Relaxed structures from a DFT study of interstitial Se inside the layer in free-standing monolayer 1T-PtSe2

They can include metastable forms and reference structures, such as a clean host or a free molecule. Learned potentials proposed many of the starting structures, and made any amorphous part.

A slab (Pt25Se51, charge +2), relaxed in r2SCAN+rVV10:
76
Lattice="18.4222 0 0 -9.2111 15.9541 0 0 0 19" pbc="T T F"
Se 5.524 7.383 7.499
Se -0.026 4.244 7.635
Se 3.692 4.199 7.556
Se 7.404 4.19 7.556
Se 11.083 4.237 7.632
Se -1.859 7.465 7.627
Se 1.827 7.456 7.577
Se 9.197 7.463 7.581
Se 12.874 7.49 7.619
Se 7.347 10.6 7.586
Se 1.788 0.967 7.739
Se 5.526 0.99 7.651
Se 9.287 0.996 7.686
Se 14.751 4.25 7.662
Se -3.709 10.649 7.692
Se -0.001 10.654 7.66
Se 3.686 10.686 7.665
Se 11.014 10.709 7.746
Se -1.833 13.804 7.692
Se 13.004 0.963 7.798
Se -5.593 13.786 7.788
Se 1.922 13.817 7.769
Se 16.604 1.056 7.862
Se 5.695 13.822 8.04
Se 9.126 13.82 8.048
Pt 1.855 3.189 8.93
Pt 5.542 3.158 8.903
Pt 9.238 3.169 8.944
Pt 3.684 6.347 8.857
Pt 7.363 6.335 8.856
Pt -0.001 6.396 8.931
Pt 11.015 6.4 8.907
Pt 14.716 6.409 8.949
Pt 5.5 9.472 8.891
Pt 12.897 3.193 8.984
Pt 9.163 9.546 8.964
Pt -1.842 9.578 8.979
Pt 1.844 9.568 8.953
Pt 12.875 9.586 9.016
Pt -3.675 12.757 9.041
Pt 0.02 12.759 9.021
Pt -5.522 15.94 9.046
Pt -1.817 15.935 8.997
Pt -1.838 3.247 9.05
Pt 3.731 12.749 9.128
Pt 1.889 15.928 9.096
Pt -7.365 12.759 9.219
Pt 14.797 0.05 9.282
Pt 0.018 0.075 9.26
Pt 7.388 12.46 9.253
Se 1.865 5.326 10.219
Se 5.531 5.295 10.182
Se 9.183 5.318 10.233
Se 3.678 8.431 10.224
Se 7.33 8.417 10.231
Se 7.383 2.138 10.269
Se 11.059 2.15 10.339
Se 3.708 2.159 10.275
Se -1.849 5.399 10.298
Se 12.852 5.35 10.257
Se -3.689 8.509 10.297
Se 0.014 8.502 10.271
Se 11.022 8.495 10.31
Se -1.819 11.692 10.33
Se 1.84 11.657 10.347
Se -3.652 14.902 10.349
Se 0.065 2.299 10.405
Se 14.715 2.269 10.434
Se 5.433 11.417 10.426
Se -5.461 11.667 10.418
Se 0.005 14.886 10.366
Se -7.302 14.927 10.509
Se 3.696 14.867 10.516
Se 9.376 11.527 10.602
Se 7.419 15.699 10.968
Se 7.499 13.45 11.501

A slab (Pt25Se51, charge +2), relaxed in r2SCAN+rVV10:
76
Lattice="18.4222 0 0 -9.2111 15.9541 0 0 0 19" pbc="T T F"
Se 5.554 1.08 7.209
Se 9.249 1.071 7.233
Se 7.393 4.286 7.234
Se 1.827 1.078 7.311
Se 3.663 4.267 7.272
Se 11.093 4.277 7.3
Se 1.818 7.439 7.321
Se 5.517 7.46 7.294
Se -0.018 10.618 7.32
Se 3.682 10.635 7.316
Se -5.523 13.807 7.31
Se -1.843 13.803 7.271
Se 1.85 13.812 7.293
Se 9.277 13.866 7.332
Se 12.948 1.041 7.368
Se -0.032 4.238 7.366
Se 14.763 4.241 7.371
Se -1.859 7.435 7.363
Se 9.217 7.503 7.369
Se 12.897 7.473 7.37
Se -3.714 10.617 7.365
Se 7.381 10.633 7.359
Se 5.527 13.841 7.358
Se 16.571 1.015 7.457
Se 11.007 10.653 7.456
Pt 3.739 0.032 8.567
Pt 7.389 0.008 8.554
Pt 11.047 0 8.608
Pt 1.854 3.199 8.642
Pt 5.543 3.205 8.554
Pt 9.221 3.197 8.569
Pt 3.678 6.383 8.621
Pt 7.366 6.378 8.61
Pt 1.832 9.567 8.64
Pt 5.516 9.566 8.648
Pt -3.671 12.77 8.64
Pt -0.003 12.758 8.619
Pt 3.672 12.758 8.648
Pt 7.377 12.771 8.622
Pt 0.082 0.008 8.728
Pt 12.892 3.177 8.653
Pt 16.58 3.178 8.731
Pt -0.008 6.377 8.673
Pt 11.04 6.386 8.653
Pt 14.731 6.378 8.692
Pt -1.85 9.568 8.672
Pt 12.885 9.579 8.73
Pt -7.322 12.831 8.727
Pt 9.173 9.528 8.766
Pt 5.467 15.943 8.764
Se 3.741 2.139 9.904
Se 7.382 2.135 9.871
Se 11.018 2.123 9.948
Se 5.538 5.305 9.911
Se 9.189 5.291 9.948
Se -3.645 14.934 9.904
Se -0.006 14.907 9.909
Se 0.048 2.145 10.038
Se -1.846 5.32 10.02
Se 1.862 5.317 9.969
Se 12.863 5.299 9.979
Se -3.684 8.505 10.019
Se 0.005 8.512 9.984
Se 3.677 8.5 9.961
Se 7.314 8.463 10.012
Se -5.487 11.732 10.036
Se -1.834 11.717 9.968
Se 1.829 11.699 9.961
Se 5.53 11.703 9.968
Se 3.615 14.867 10.011
Se -7.238 14.966 9.989
Se 14.709 2.125 10.056
Se 11.038 8.485 10.055
Se 9.232 11.872 10.069
Se 7.529 14.827 10.075
Se 8.464 13.395 11.791

A slab (Pt25Se51, charge +2), relaxed in r2SCAN+rVV10:
76
Lattice="18.4222 0 0 -9.2111 15.9541 0 0 0 19" pbc="T T F"
Se 5.522 1.063 7.422
Se 9.236 1.072 7.412
Se 3.677 4.251 7.427
Se 7.386 4.277 7.417
Se 1.821 7.437 7.448
Se 5.528 7.467 7.441
Se -0.018 10.621 7.445
Se -1.85 13.823 7.423
Se 1.86 13.817 7.433
Se 1.808 1.026 7.529
Se 12.946 1.035 7.487
Se -0.016 4.239 7.484
Se 14.755 4.24 7.478
Se 11.081 4.274 7.454
Se -1.856 7.437 7.475
Se 9.21 7.506 7.491
Se 12.891 7.468 7.48
Se -3.706 10.629 7.483
Se 3.671 10.626 7.46
Se -5.578 13.816 7.529
Se 16.62 1.016 7.569
Se 11.033 10.693 7.572
Se 7.34 10.76 7.62
Se 5.62 13.74 7.617
Se 9.183 13.808 7.741
Pt 7.382 0.008 8.738
Pt 5.539 3.2 8.741
Pt 9.221 3.198 8.748
Pt 3.712 0.016 8.806
Pt -1.839 3.185 8.834
Pt 1.856 3.199 8.792
Pt 12.897 3.181 8.786
Pt -0.008 6.376 8.792
Pt 3.68 6.379 8.757
Pt 7.367 6.387 8.768
Pt 11.046 6.39 8.791
Pt 14.729 6.376 8.799
Pt -5.529 9.579 8.837
Pt -1.851 9.568 8.791
Pt 1.821 9.56 8.776
Pt 5.497 9.566 8.811
Pt 3.663 12.741 8.805
Pt -3.67 12.771 8.79
Pt -0.005 12.761 8.752
Pt 1.845 15.951 8.76
Pt 9.167 9.588 8.859
Pt 5.517 15.906 8.851
Pt 0.047 0.03 8.97
Pt -7.318 12.787 8.974
Pt 7.326 12.742 9.098
Se 7.383 2.135 10.06
Se 11.037 2.12 10.096
Se 14.722 2.1 10.14
Se 3.725 2.153 10.1
Se -1.852 5.32 10.13
Se 1.859 5.324 10.097
Se 5.534 5.317 10.072
Se 9.198 5.308 10.1
Se 12.873 5.304 10.104
Se -3.685 8.499 10.131
Se -0.007 8.505 10.111
Se 3.663 8.486 10.098
Se 11.025 8.509 10.145
Se -1.827 11.713 10.094
Se 1.812 11.695 10.093
Se -3.641 14.914 10.098
Se 0.003 14.899 10.066
Se 3.643 14.868 10.143
Se 0.038 2.208 10.195
Se 7.33 8.487 10.151
Se 5.392 11.625 10.247
Se -5.432 11.693 10.197
Se -7.27 14.947 10.26
Se 9.525 11.561 10.463
Se 7.41 15.217 10.457
Se 8.141 13.198 11.587

A slab (Pt25Se51, charge +2, net moment 2 μB), relaxed in r2SCAN+rVV10:
76
Lattice="18.4222 0 0 -9.2111 15.9541 0 0 0 19" pbc="T T F"
Se 9.227 1.055 7.046
Se 7.383 4.252 7.037
Se 11.076 4.25 7.05
Se 5.535 7.449 7.046
Se 12.919 1.048 7.087
Se 1.845 1.068 7.093
Se 5.527 1.058 7.054
Se 16.582 1.064 7.121
Se 3.688 4.249 7.053
Se -0.001 4.253 7.089
Se 14.762 4.253 7.084
Se -1.838 7.448 7.079
Se 1.839 7.444 7.063
Se 9.222 7.457 7.052
Se 12.91 7.455 7.068
Se -3.685 10.638 7.08
Se -0.006 10.63 7.072
Se 3.677 10.637 7.073
Se 7.365 10.649 7.088
Se 11.056 10.656 7.09
Se -5.537 13.824 7.093
Se -1.846 13.816 7.064
Se 1.846 13.809 7.072
Se 5.517 13.821 7.109
Se 9.203 13.833 7.125
Pt 3.697 0.008 8.407
Pt 7.375 -0.001 8.378
Pt -1.833 3.198 8.438
Pt 1.857 3.203 8.406
Pt 5.538 3.192 8.376
Pt 9.222 3.187 8.371
Pt 12.904 3.184 8.394
Pt -3.682 6.385 8.406
Pt 0.002 6.386 8.406
Pt 3.689 6.381 8.378
Pt 7.375 6.379 8.372
Pt 11.058 6.38 8.382
Pt -5.529 9.575 8.409
Pt -1.848 9.573 8.407
Pt 1.833 9.566 8.396
Pt 5.52 9.563 8.39
Pt 9.207 9.572 8.4
Pt 3.671 12.749 8.421
Pt -7.369 12.768 8.443
Pt -3.686 12.764 8.408
Pt -0.008 12.757 8.396
Pt 1.846 15.946 8.387
Pt 0.035 0.028 8.464
Pt 14.709 0.004 8.453
Pt 7.352 12.728 8.456
Se 3.705 2.142 9.728
Se 7.377 2.131 9.702
Se 11.049 2.123 9.717
Se -1.843 5.33 9.746
Se 1.854 5.328 9.723
Se 5.533 5.317 9.702
Se 9.207 5.31 9.702
Se 12.885 5.308 9.716
Se -3.695 8.508 9.737
Se -0.006 8.51 9.734
Se 3.682 8.5 9.712
Se 7.36 8.494 9.72
Se 11.039 8.499 9.72
Se -5.525 11.698 9.749
Se -1.849 11.703 9.734
Se 1.824 11.689 9.735
Se -3.673 14.902 9.723
Se 0 14.896 9.709
Se 7.406 14.891 9.731
Se 14.73 2.136 9.764
Se 0.026 2.154 9.769
Se 5.505 11.671 9.76
Se 9.208 11.679 9.765
Se -7.34 14.906 9.769
Se 3.661 14.88 9.759
Se 7.337 14.9 11.963

A slab (Pt25Se51), relaxed in r2SCAN+rVV10:
76
Lattice="18.4222 0 0 -9.2111 15.9541 0 0 0 19" pbc="T T F"
Se 2.208 1.28 7.985
Se 16.211 1.279 7.988
Se 9.209 13.402 7.985
Se 5.564 1.092 8.168
Se 9.211 1.069 8.198
Se 12.857 1.092 8.17
Se -0.002 4.27 8.19
Se 3.724 4.276 8.169
Se 7.379 4.263 8.194
Se 11.042 4.263 8.194
Se 14.696 4.276 8.17
Se 5.528 7.446 8.197
Se 9.21 7.435 8.194
Se 12.892 7.445 8.198
Se -1.843 7.452 8.213
Se 1.841 7.452 8.213
Se -3.681 10.635 8.212
Se -0.001 10.638 8.217
Se 3.679 10.636 8.213
Se 7.372 10.593 8.17
Se 11.049 10.592 8.169
Se -5.516 13.822 8.187
Se -1.839 13.827 8.211
Se 1.837 13.827 8.213
Se 5.514 13.823 8.19
Se 0 0 8.673
Pt 3.727 0.015 9.493
Pt 7.374 0.001 9.531
Pt 11.046 0.001 9.532
Pt 14.694 0.015 9.496
Pt 1.874 3.225 9.496
Pt 5.543 3.203 9.514
Pt 9.21 3.195 9.524
Pt 12.878 3.203 9.516
Pt 16.546 3.224 9.497
Pt -3.687 6.389 9.533
Pt -0.001 6.388 9.536
Pt 3.685 6.39 9.531
Pt 7.37 6.383 9.524
Pt 11.051 6.383 9.525
Pt -5.524 9.57 9.532
Pt -1.843 9.575 9.541
Pt 1.841 9.575 9.541
Pt 5.521 9.57 9.532
Pt 9.21 9.555 9.515
Pt 7.357 12.721 9.496
Pt 11.063 12.721 9.494
Pt -3.682 12.764 9.532
Pt -0.001 12.765 9.541
Pt 3.68 12.764 9.535
Se 3.697 2.137 10.836
Se 14.723 2.137 10.838
Se 9.21 11.686 10.837
Pt -0.004 0.006 10.945
Se 7.37 2.131 10.85
Se 11.05 2.131 10.851
Se -1.847 5.318 10.854
Se 1.845 5.318 10.853
Se 5.528 5.321 10.85
Se 9.21 5.32 10.853
Se 12.892 5.321 10.851
Se -3.685 8.512 10.865
Se -0.001 8.509 10.867
Se 3.683 8.511 10.865
Se 7.368 8.508 10.851
Se 11.052 8.508 10.851
Se -5.531 11.701 10.851
Se -1.846 11.703 10.865
Se 1.843 11.703 10.866
Se 5.529 11.7 10.853
Se -3.687 14.896 10.85
Se -0.002 14.892 10.865
Se 3.684 14.896 10.853
Se -0.001 2.419 11.015
Se 7.118 14.749 11.013
Se -7.123 14.751 11.008

A slab (Pt25Se51), relaxed in r2SCAN+rVV10:
76
Lattice="18.4222 0 0 -9.2111 15.9541 0 0 0 19" pbc="T T F"
Se 16.58 2.319 7.469
Se 16.582 0.154 8.172
Se 1.859 1.043 8.567
Se 12.883 1.042 8.567
Se 0.106 4.507 8.577
Se 14.635 4.507 8.576
Se 5.536 1.066 8.695
Se 9.206 1.066 8.695
Se 3.72 4.304 8.686
Se 7.371 4.267 8.73
Se 11.021 4.303 8.686
Se 5.475 13.637 8.674
Se 9.267 13.638 8.674
Se -1.84 7.534 8.842
Se 1.845 7.514 8.814
Se 5.525 7.453 8.783
Se 9.217 7.453 8.783
Se 12.896 7.514 8.814
Se 3.665 10.614 8.831
Se 7.371 10.551 8.776
Se 11.077 10.614 8.831
Se -5.52 13.787 8.76
Se -1.84 13.817 8.778
Se 1.839 13.787 8.761
Se -3.679 10.648 8.857
Se -0.001 10.648 8.857
Pt -1.84 3.411 9.67
Pt 5.535 15.859 9.831
Pt 9.207 15.859 9.83
Pt 1.823 3.209 9.889
Pt 12.918 3.209 9.889
Pt 3.671 0.013 9.992
Pt 7.371 0.019 10.048
Pt 11.07 0.012 9.993
Pt 5.521 3.196 10.027
Pt 9.221 3.196 10.026
Pt 7.371 12.692 10.035
Pt -3.694 6.446 10.12
Pt 0.013 6.446 10.12
Pt 3.684 6.384 10.087
Pt 7.371 6.373 10.087
Pt 11.058 6.384 10.087
Pt 5.522 9.55 10.132
Pt 9.219 9.55 10.132
Pt -7.352 12.746 10.121
Pt 3.672 12.746 10.121
Pt -3.681 12.788 10.135
Pt 0.001 12.788 10.135
Pt -5.52 9.592 10.183
Pt -1.84 9.617 10.199
Pt 1.839 9.592 10.183
Se -0.135 2.121 10.98
Se 14.877 2.121 10.981
Se 7.371 14.874 11.234
Se 3.617 2.143 11.279
Se 11.125 2.143 11.278
Se 1.837 5.261 11.349
Se 12.905 5.261 11.349
Se -7.403 14.965 11.324
Se 3.723 14.965 11.324
Se 7.371 2.142 11.358
Se -1.84 5.273 11.373
Se 5.523 5.293 11.39
Se 9.219 5.293 11.39
Se 7.371 8.48 11.446
Se 5.538 11.697 11.432
Se 9.204 11.697 11.432
Se -3.707 14.956 11.386
Se 0.026 14.955 11.386
Se -3.678 8.544 11.531
Se -0.002 8.544 11.531
Se 3.687 8.487 11.472
Se 11.055 8.486 11.471
Se -5.51 11.739 11.498
Se 1.829 11.739 11.498
Se -1.84 11.765 11.496

A slab (Pt25Se51, charge +1, net moment 1 μB), relaxed in r2SCAN+rVV10:
76
Lattice="18.4222 0 0 -9.2111 15.9541 0 0 0 19" pbc="T T F"
Se 16.239 1.336 7.933
Se 9.278 13.395 7.934
Se 2.08 1.2 8
Se 14.688 4.29 8.125
Se 12.887 7.441 8.15
Se 11.06 10.575 8.126
Se 9.204 1.048 8.194
Se 5.522 1.06 8.193
Se 12.879 1.076 8.153
Se 7.344 4.24 8.186
Se 11.024 4.248 8.155
Se -0.01 4.289 8.179
Se 3.679 4.252 8.193
Se 5.51 7.447 8.195
Se 9.191 7.423 8.155
Se -1.831 7.464 8.197
Se 1.842 7.46 8.21
Se -3.662 10.636 8.197
Se 0.016 10.645 8.215
Se 3.694 10.649 8.2
Se 7.372 10.616 8.154
Se -5.501 13.8 8.18
Se -1.83 13.819 8.21
Se 1.858 13.828 8.2
Se 5.556 13.843 8.157
Se 0.007 0.004 8.638
Pt 11.066 0.003 9.517
Pt 14.75 0.039 9.465
Pt 1.824 3.206 9.514
Pt 5.514 3.183 9.524
Pt 9.197 3.185 9.503
Pt 12.872 3.206 9.474
Pt 16.522 3.261 9.472
Pt -3.695 6.4 9.495
Pt -0.001 6.4 9.532
Pt 3.678 6.384 9.531
Pt 7.357 6.372 9.503
Pt 11.041 6.374 9.478
Pt 9.213 9.545 9.475
Pt -5.515 9.554 9.496
Pt -1.83 9.579 9.533
Pt 1.858 9.585 9.535
Pt 5.536 9.581 9.518
Pt 11.086 12.678 9.474
Pt -3.669 12.752 9.533
Pt 0.019 12.77 9.535
Pt 3.716 12.781 9.511
Pt 7.409 12.755 9.465
Pt -5.522 15.93 9.514
Pt -1.843 15.947 9.531
Se 3.659 2.112 10.849
Se 7.361 2.128 10.847
Se 11.053 2.141 10.825
Se 14.715 2.159 10.812
Se -1.868 5.345 10.839
Se 1.835 5.302 10.846
Se 5.524 5.311 10.847
Se 9.206 5.315 10.818
Se 12.881 5.324 10.805
Se -3.686 8.507 10.838
Se 7.381 8.501 10.825
Se 11.051 8.493 10.806
Se -5.516 11.662 10.84
Se 5.577 11.732 10.825
Se 9.228 11.664 10.812
Se -3.701 14.892 10.847
Se 3.738 14.917 10.824
Pt 0.179 0.101 10.944
Se 0.013 8.519 10.863
Se 3.702 8.511 10.851
Se -1.826 11.705 10.864
Se 1.879 11.721 10.852
Se 7.231 14.812 10.943
Se 0.011 14.904 10.851
Se -0.098 2.475 11.062
Se -7.113 14.63 11.067

A slab (Pt25Se51, charge +2), relaxed in HSE06:
76
Lattice="18.4601 0 0 -9.23 15.9869 0 0 0 19" pbc="T T F"
Se 5.52 7.377 7.509
Se 3.689 4.206 7.578
Se 7.431 4.218 7.6
Se 1.8 7.45 7.612
Se 7.325 10.612 7.556
Se 5.548 1.011 7.665
Se 9.317 1.026 7.721
Se -0.041 4.247 7.697
Se 11.123 4.279 7.728
Se -1.889 7.473 7.702
Se 9.228 7.535 7.677
Se 12.891 7.521 7.721
Se -3.733 10.672 7.745
Se -0.032 10.666 7.688
Se 3.65 10.685 7.651
Se -1.84 13.841 7.711
Se 1.793 0.983 7.766
Se 14.775 4.262 7.755
Se 11.029 10.778 7.813
Se -5.61 13.822 7.818
Se 1.919 13.853 7.782
Se 13.051 0.978 7.871
Se 16.637 1.044 7.912
Se 5.71 13.811 8.043
Se 9.158 13.843 8.052
Pt 5.556 3.178 8.906
Pt 3.674 6.352 8.862
Pt 7.374 6.365 8.871
Pt 5.479 9.485 8.853
Pt 1.821 9.574 8.948
Pt 3.713 0.006 9.042
Pt 1.859 3.2 8.955
Pt 9.255 3.189 8.978
Pt -0.019 6.402 8.968
Pt 11.031 6.439 8.99
Pt 14.735 6.424 9.021
Pt -1.867 9.601 9.011
Pt 9.131 9.637 8.974
Pt -3.682 12.801 9.048
Pt 0.012 12.784 9.016
Pt -1.815 15.98 8.994
Pt -1.843 3.237 9.097
Pt 12.927 3.202 9.06
Pt 12.885 9.636 9.064
Pt 3.719 12.748 9.099
Pt 1.893 15.964 9.103
Pt 7.397 12.441 9.22
Pt 14.838 0.003 9.303
Pt 0.034 0.066 9.264
Pt -7.369 12.834 9.257
Se 1.865 5.336 10.222
Se 5.539 5.318 10.162
Se 3.673 8.45 10.188
Se 7.31 8.472 10.203
Se 7.394 2.145 10.255
Se 3.73 2.174 10.258
Se 9.182 5.336 10.259
Se -1.858 5.395 10.328
Se 12.863 5.366 10.307
Se -3.719 8.547 10.326
Se -0.001 8.522 10.274
Se 10.984 8.596 10.334
Se -1.829 11.732 10.316
Se 1.834 11.673 10.308
Se 0.006 14.915 10.336
Se -3.649 14.952 10.326
Se 11.068 2.143 10.358
Se 0.075 2.279 10.406
Se 5.439 11.419 10.364
Se -5.466 11.729 10.431
Se 14.762 2.213 10.453
Se 3.691 14.859 10.491
Se -7.286 15.001 10.504
Se 9.426 11.711 10.736
Se 7.493 15.651 10.953
Se 7.641 13.367 11.491

A slab (Pt25Se51, charge +2), relaxed in HSE06:
76
Lattice="18.4601 0 0 -9.23 15.9869 0 0 0 19" pbc="T T F"
Se 5.57 1.084 7.234
Se 1.836 1.083 7.335
Se 9.266 1.073 7.256
Se 3.673 4.276 7.297
Se 7.409 4.292 7.257
Se 11.114 4.285 7.325
Se 1.822 7.454 7.346
Se 5.529 7.473 7.316
Se -0.018 10.64 7.346
Se 3.689 10.656 7.336
Se -5.528 13.839 7.335
Se -1.844 13.832 7.296
Se 1.851 13.841 7.315
Se 9.305 13.899 7.344
Se 12.98 1.042 7.399
Se -0.03 4.249 7.393
Se 14.793 4.252 7.401
Se -1.862 7.451 7.393
Se 9.239 7.523 7.4
Se 12.925 7.487 7.401
Se -3.72 10.639 7.393
Se 7.4 10.652 7.374
Se 5.54 13.872 7.373
Se 16.611 1.017 7.485
Se 11.033 10.679 7.486
Pt 3.753 0.035 8.571
Pt 7.406 0.009 8.557
Pt 11.066 0.001 8.609
Pt 1.862 3.209 8.645
Pt 5.556 3.212 8.557
Pt 9.237 3.202 8.574
Pt 3.687 6.396 8.623
Pt 7.38 6.385 8.61
Pt 1.837 9.587 8.642
Pt 5.527 9.585 8.644
Pt -3.674 12.797 8.645
Pt -0.001 12.785 8.623
Pt 3.68 12.784 8.643
Pt 7.399 12.799 8.614
Pt 0.092 0.009 8.726
Pt 12.916 3.189 8.661
Pt 16.616 3.185 8.736
Pt -0.006 6.391 8.678
Pt 11.066 6.393 8.662
Pt 14.763 6.391 8.7
Pt -1.852 9.588 8.679
Pt 12.913 9.6 8.736
Pt -7.329 12.864 8.725
Pt 9.194 9.547 8.767
Pt 5.48 15.978 8.763
Se 3.752 2.147 9.887
Se 7.396 2.139 9.854
Se 11.037 2.127 9.929
Se 5.551 5.316 9.89
Se 9.207 5.297 9.929
Se 3.688 8.519 9.939
Se 1.837 11.724 9.939
Se 5.547 11.73 9.935
Se -0.005 14.939 9.89
Se -3.649 14.965 9.887
Se 0.052 2.149 10.017
Se 14.738 2.127 10.032
Se -1.847 5.331 10.004
Se 1.868 5.329 9.951
Se 12.889 5.309 9.963
Se -3.69 8.523 10.004
Se 0.007 8.53 9.967
Se 7.331 8.478 9.983
Se 11.058 8.501 10.033
Se -1.835 11.742 9.951
Se -5.497 11.76 10.017
Se 9.245 11.92 10.044
Se 3.624 14.9 9.981
Se -7.248 14.999 9.967
Se 7.564 14.836 10.051
Se 8.493 13.427 11.766

A slab (Pt25Se51), relaxed in HSE06:
76
Lattice="18.4601 0 0 -9.23 15.9869 0 0 0 19" pbc="T T F"
Se 2.201 1.271 8.016
Se 16.256 1.274 8.017
Se 9.231 13.443 8.015
Se 5.573 1.09 8.189
Se 9.231 1.069 8.215
Se 12.889 1.09 8.191
Se 0 4.281 8.213
Se 3.729 4.281 8.189
Se 7.395 4.269 8.21
Se 11.066 4.269 8.21
Se 14.731 4.281 8.191
Se 9.23 7.449 8.21
Se -1.845 7.467 8.233
Se 1.845 7.467 8.232
Se 5.541 7.459 8.214
Se 12.92 7.459 8.215
Se 7.388 10.617 8.19
Se 11.073 10.616 8.19
Se -3.686 10.656 8.232
Se 0 10.658 8.238
Se 3.687 10.656 8.232
Se -5.522 13.846 8.211
Se 5.523 13.847 8.213
Se -1.841 13.852 8.232
Se 1.842 13.852 8.232
Se 0.001 -0.001 8.698
Pt 3.74 0.012 9.496
Pt 7.391 0 9.526
Pt 11.07 0 9.527
Pt 14.72 0.012 9.498
Pt 1.88 3.233 9.497
Pt 5.555 3.207 9.511
Pt 9.23 3.2 9.519
Pt 12.906 3.207 9.512
Pt 16.58 3.234 9.499
Pt -3.694 6.401 9.528
Pt 0 6.401 9.535
Pt 3.695 6.401 9.526
Pt 7.386 6.394 9.519
Pt 11.075 6.394 9.519
Pt -5.534 9.587 9.527
Pt -1.845 9.593 9.54
Pt 1.846 9.593 9.54
Pt 5.535 9.587 9.527
Pt 9.23 9.573 9.511
Pt 7.37 12.743 9.497
Pt 11.091 12.742 9.496
Pt -3.686 12.787 9.534
Pt 0 12.789 9.54
Pt 3.687 12.787 9.534
Se 3.708 2.141 10.813
Se 7.387 2.134 10.823
Se 11.073 2.135 10.824
Se 14.752 2.141 10.815
Se -1.849 5.332 10.832
Se 1.85 5.331 10.83
Se 5.542 5.331 10.823
Se 9.23 5.329 10.825
Se 12.918 5.331 10.824
Se -3.692 8.527 10.84
Se 0.001 8.526 10.844
Se 3.693 8.526 10.839
Se 7.385 8.523 10.823
Se 11.076 8.523 10.824
Se -5.538 11.72 10.83
Se -1.846 11.725 10.844
Se 1.847 11.724 10.844
Se 5.539 11.72 10.83
Se 9.231 11.706 10.813
Se -3.689 14.924 10.83
Se 0 14.922 10.839
Se 3.689 14.924 10.831
Pt 0 0.001 10.955
Se 0 2.428 10.985
Se -7.129 14.774 10.981
Se 7.128 14.774 10.984

A slab (Pt25Se51, charge -1, net moment 1 μB), relaxed in r2SCAN+rVV10:
76
Lattice="18.4222 0 0 -9.2111 15.9541 0 0 0 19" pbc="T T F"
Se 16.587 2.32 7.465
Se 16.583 0.148 8.167
Se 1.875 1.048 8.568
Se 12.862 1.053 8.568
Se 0.119 4.514 8.559
Se 14.619 4.513 8.561
Se 5.53 1.074 8.691
Se 9.212 1.073 8.694
Se 3.72 4.307 8.688
Se 7.367 4.28 8.717
Se 11.019 4.306 8.687
Se 5.478 13.633 8.69
Se 9.262 13.633 8.69
Se -1.841 7.539 8.839
Se 1.849 7.515 8.811
Se 5.524 7.456 8.785
Se 9.215 7.457 8.783
Se 12.892 7.514 8.814
Se 3.665 10.604 8.834
Se 7.371 10.555 8.791
Se 11.076 10.605 8.837
Se -5.517 13.786 8.774
Se -1.841 13.818 8.791
Se 1.836 13.787 8.773
Se -3.679 10.648 8.868
Se -0.003 10.649 8.867
Pt -1.839 3.423 9.654
Pt 5.549 15.855 9.829
Pt 9.196 15.857 9.829
Pt 1.82 3.21 9.883
Pt 12.917 3.214 9.884
Pt 3.678 0.015 9.997
Pt 11.065 0.016 9.997
Pt 5.526 3.197 10.026
Pt 9.214 3.197 10.026
Pt 7.37 0.017 10.055
Pt -3.693 6.445 10.114
Pt 0.012 6.446 10.112
Pt 3.683 6.387 10.09
Pt 7.371 6.373 10.088
Pt 11.057 6.388 10.091
Pt 9.22 9.548 10.143
Pt 5.521 9.55 10.142
Pt -7.35 12.74 10.131
Pt 3.67 12.739 10.13
Pt 7.37 12.696 10.054
Pt -3.68 12.788 10.148
Pt -0.001 12.788 10.147
Pt -5.522 9.59 10.191
Pt -1.841 9.615 10.207
Pt 1.84 9.59 10.189
Se -0.134 2.118 10.97
Se 14.875 2.12 10.965
Se 3.615 2.146 11.277
Se 11.128 2.146 11.278
Se 1.829 5.261 11.346
Se 7.378 14.863 11.271
Se -7.397 14.963 11.323
Se 3.718 14.963 11.321
Se 7.369 2.14 11.356
Se -1.84 5.269 11.359
Se 5.524 5.294 11.389
Se 9.217 5.294 11.389
Se 12.912 5.263 11.35
Se 5.53 11.693 11.45
Se -3.719 14.95 11.4
Se 0.037 14.952 11.399
Se -3.679 8.536 11.535
Se -0.001 8.537 11.534
Se 3.685 8.491 11.481
Se 7.371 8.473 11.456
Se 11.055 8.493 11.484
Se -5.511 11.736 11.511
Se 1.831 11.735 11.508
Se 9.214 11.691 11.45
Se -1.84 11.761 11.51
